Relaxed crystal structures

In7CrV8O32 (C2/m), relaxed in HSE06:
{"group": "C2/m", "cell": {"a": 13.169, "b": 11.391, "c": 10.781, "beta": 127.64}, "sites": [["In", "2a", 0, 0, 0], ["In", "4f", 0.25, 0.25, 0.5], ["In", "4h", 0, 0.2488, 0.5], ["In", "4i", 0.2547, 0, 0.0031], ["Cr", "2b", 0, 0.5, 0], ["V", "4i", 0.201, 0, 0.6516], ["V", "4i", 0.3047, 0, 0.359], ["V", "8j", 0.0516, 0.2522, 0.8602], ["O", "4i", 0.1476, 0, 0.2477], ["O", "4i", 0.1481, 0, 0.7552], ["O", "4i", 0.3513, 0, 0.2482], ["O", "4i", 0.3591, 0, 0.7732], ["O", "8j", 0.0974, 0.2536, 0.7483], ["O", "8j", 0.1006, 0.3838, 0.9709], ["O", "8j", 0.1053, 0.2465, 0.2528], ["O", "8j", 0.1135, 0.1233, 0.9754], ["O", "8j", 0.1375, 0.3719, 0.5252], ["O", "8j", 0.1427, 0.1275, 0.534]]}

PdIn7V8O32 (P-1), relaxed in HSE06:
{"group": "P-1", "cell": {"a": 8.711, "b": 8.803, "c": 10.26, "alpha": 111.02, "beta": 111.22, "gamma": 98.68}, "sites": [["Pd", "1a", 0, 0, 0], ["In", "1b", 0, 0, 0.5], ["In", "1e", 0.5, 0.5, 0], ["In", "1h", 0.5, 0.5, 0.5], ["In", "2i", 0.2471, 0.7479, 0.9961], ["In", "2i", 0.2528, 0.7534, 0.5031], ["V", "2i", 0.1943, 0.4447, 0.6403], ["V", "2i", 0.1972, 0.4498, 0.1442], ["V", "2i", 0.2983, 0.0501, 0.3483], ["V", "2i", 0.2994, 0.0563, 0.8608], ["O", "2i", 0.0092, 0.2581, 0.5245], ["O", "2i", 0.0112, 0.2697, 0.029], ["O", "2i", 0.1377, 0.0876, 0.228], ["O", "2i", 0.1476, 0.1036, 0.7472], ["O", "2i", 0.1479, 0.6, 0.7501], ["O", "2i", 0.1553, 0.6074, 0.2575], ["O", "2i", 0.2193, 0.9813, 0.9717], ["O", "2i", 0.2309, 0.9823, 0.467], ["O", "2i", 0.2665, 0.5183, 0.5272], ["O", "2i", 0.2695, 0.5203, 0.0285], ["O", "2i", 0.3449, 0.9004, 0.7501], ["O", "2i", 0.3517, 0.4009, 0.7528], ["O", "2i", 0.3519, 0.8982, 0.2448], ["O", "2i", 0.3537, 0.4025, 0.2549], ["O", "2i", 0.483, 0.2357, 0.464], ["O", "2i", 0.4881, 0.2382, 0.9758]]}

In7OsV8O32 (C2/m), relaxed in HSE06:
{"group": "C2/m", "cell": {"a": 13.249, "b": 11.382, "c": 10.827, "beta": 127.7}, "sites": [["In", "2a", 0, 0, 0], ["In", "4f", 0.25, 0.25, 0.5], ["In", "4h", 0, 0.2487, 0.5], ["In", "4i", 0.2507, 0, 0.0016], ["Os", "2b", 0, 0.5, 0], ["V", "4i", 0.1991, 0, 0.6506], ["V", "4i", 0.3041, 0, 0.3582], ["V", "8j", 0.0512, 0.2526, 0.8589], ["O", "4i", 0.1475, 0, 0.2468], ["O", "4i", 0.1472, 0, 0.7545], ["O", "4i", 0.3497, 0, 0.2473], ["O", "4i", 0.3575, 0, 0.7733], ["O", "8j", 0.0967, 0.2531, 0.7477], ["O", "8j", 0.1037, 0.3848, 0.9704], ["O", "8j", 0.1048, 0.2483, 0.2536], ["O", "8j", 0.1119, 0.1237, 0.9743], ["O", "8j", 0.1379, 0.3719, 0.5263], ["O", "8j", 0.1423, 0.1282, 0.5332]]}

In7ZrV8O32 (C2/m), relaxed in PBEsol:
{"group": "C2/m", "cell": {"a": 13.319, "b": 11.504, "c": 10.814, "beta": 127.83}, "sites": [["In", "2a", 0, 0, 0], ["In", "4f", 0.25, 0.25, 0.5], ["In", "4h", 0, 0.2504, 0.5], ["In", "4i", 0.2485, 0, 0.9998], ["Zr", "2b", 0, 0.5, 0], ["V", "4i", 0.1943, 0, 0.6421], ["V", "4i", 0.3047, 0, 0.3584], ["V", "8j", 0.0542, 0.2498, 0.8599], ["O", "4i", 0.1469, 0, 0.247], ["O", "4i", 0.1476, 0, 0.7541], ["O", "4i", 0.3508, 0, 0.2455], ["O", "4i", 0.3558, 0, 0.7624], ["O", "8j", 0.1008, 0.2508, 0.7486], ["O", "8j", 0.1033, 0.2487, 0.2519], ["O", "8j", 0.1079, 0.3811, 0.9737], ["O", "8j", 0.1126, 0.1224, 0.976], ["O", "8j", 0.1384, 0.1281, 0.5274], ["O", "8j", 0.1378, 0.3719, 0.5258]]}

NiIn7V8O32 (C2/m), relaxed in HSE06:
{"group": "C2/m", "cell": {"a": 13.168, "b": 11.383, "c": 10.707, "beta": 127.39}, "sites": [["Ni", "2a", 0, 0, 0], ["In", "2b", 0, 0.5, 0], ["In", "4f", 0.25, 0.25, 0.5], ["In", "4h", 0, 0.2473, 0.5], ["In", "4i", 0.2503, 0, 0.0077], ["V", "4i", 0.0473, 0, 0.341], ["V", "4i", 0.4444, 0, 0.6381], ["V", "8j", 0.1918, 0.2484, 0.1393], ["O", "4i", 0.0807, 0, 0.2128], ["O", "4i", 0.107, 0, 0.7566], ["O", "4i", 0.3989, 0, 0.2531], ["O", "4i", 0.3995, 0, 0.7513], ["O", "8j", 0.1071, 0.1261, 0.4609], ["O", "8j", 0.1133, 0.3713, 0.4771], ["O", "8j", 0.1317, 0.1174, 0.029], ["O", "8j", 0.1378, 0.3773, 0.0232], ["O", "8j", 0.1472, 0.2541, 0.2527], ["O", "8j", 0.1507, 0.2519, 0.7479]]}

In7TiV8O32 (C2/m), relaxed in HSE06:
{"group": "C2/m", "cell": {"a": 13.247, "b": 11.398, "c": 10.82, "beta": 127.65}, "sites": [["In", "2a", 0, 0, 0], ["In", "4f", 0.25, 0.25, 0.5], ["In", "4h", 0, 0.2492, 0.5], ["In", "4i", 0.2515, 0, 0.0007], ["Ti", "2b", 0, 0.5, 0], ["V", "4i", 0.1983, 0, 0.6481], ["V", "4i", 0.3039, 0, 0.3573], ["V", "8j", 0.0522, 0.2518, 0.8586], ["O", "4i", 0.1475, 0, 0.2465], ["O", "4i", 0.1483, 0, 0.7547], ["O", "4i", 0.3491, 0, 0.2456], ["O", "4i", 0.3549, 0, 0.7669], ["O", "8j", 0.0977, 0.2525, 0.7473], ["O", "8j", 0.104, 0.2482, 0.2537], ["O", "8j", 0.1036, 0.3827, 0.9701], ["O", "8j", 0.112, 0.1231, 0.9736], ["O", "8j", 0.1384, 0.3719, 0.5273], ["O", "8j", 0.1412, 0.1282, 0.5317]]}

ScIn7V8O32 (C2/m), no spin, relaxed in HSE06:
{"group": "C2/m", "cell": {"a": 13.3, "b": 11.425, "c": 10.839, "beta": 127.82}, "sites": [["In", "2a", 0, 0, 0], ["In", "4f", 0.25, 0.25, 0.5], ["In", "4h", 0, 0.2499, 0.5], ["In", "4i", 0.2509, 0, 0.0004], ["Sc", "2b", 0, 0.5, 0], ["V", "4i", 0.1969, 0, 0.6447], ["V", "4i", 0.3038, 0, 0.3575], ["V", "8j", 0.0534, 0.2506, 0.858], ["O", "4i", 0.1477, 0, 0.2464], ["O", "4i", 0.1498, 0, 0.754], ["O", "4i", 0.3487, 0, 0.2461], ["O", "4i", 0.3533, 0, 0.7597], ["O", "8j", 0.0983, 0.2509, 0.7465], ["O", "8j", 0.1028, 0.2492, 0.254], ["O", "8j", 0.1076, 0.3798, 0.9708], ["O", "8j", 0.1114, 0.1221, 0.9726], ["O", "8j", 0.1389, 0.3717, 0.5277], ["O", "8j", 0.1399, 0.1281, 0.5298]]}

MnIn7V8O32 (P-1), relaxed in HSE06:
{"group": "P-1", "cell": {"a": 8.687, "b": 8.798, "c": 10.235, "alpha": 110.99, "beta": 111.28, "gamma": 98.61}, "sites": [["Mn", "1a", 0, 0, 0], ["In", "1b", 0, 0, 0.5], ["In", "1e", 0.5, 0.5, 0], ["In", "1h", 0.5, 0.5, 0.5], ["In", "2i", 0.2451, 0.7485, 0.9948], ["In", "2i", 0.2532, 0.754, 0.5036], ["V", "2i", 0.1936, 0.4442, 0.6394], ["V", "2i", 0.197, 0.4503, 0.144], ["V", "2i", 0.2971, 0.0484, 0.3452], ["V", "2i", 0.299, 0.0568, 0.8619], ["O", "2i", 0.0086, 0.2572, 0.5231], ["O", "2i", 0.0136, 0.2689, 0.0304], ["O", "2i", 0.135, 0.0805, 0.2188], ["O", "2i", 0.1465, 0.5996, 0.7489], ["O", "2i", 0.1485, 0.1053, 0.7473], ["O", "2i", 0.1552, 0.6082, 0.2578], ["O", "2i", 0.2125, 0.9826, 0.9702], ["O", "2i", 0.2305, 0.982, 0.465], ["O", "2i", 0.2659, 0.518, 0.5262], ["O", "2i", 0.2688, 0.5207, 0.0275], ["O", "2i", 0.3444, 0.9001, 0.7512], ["O", "2i", 0.3516, 0.4005, 0.7523], ["O", "2i", 0.3541, 0.8971, 0.2448], ["O", "2i", 0.3552, 0.4035, 0.255], ["O", "2i", 0.4809, 0.234, 0.4613], ["O", "2i", 0.4887, 0.2377, 0.9773]]}
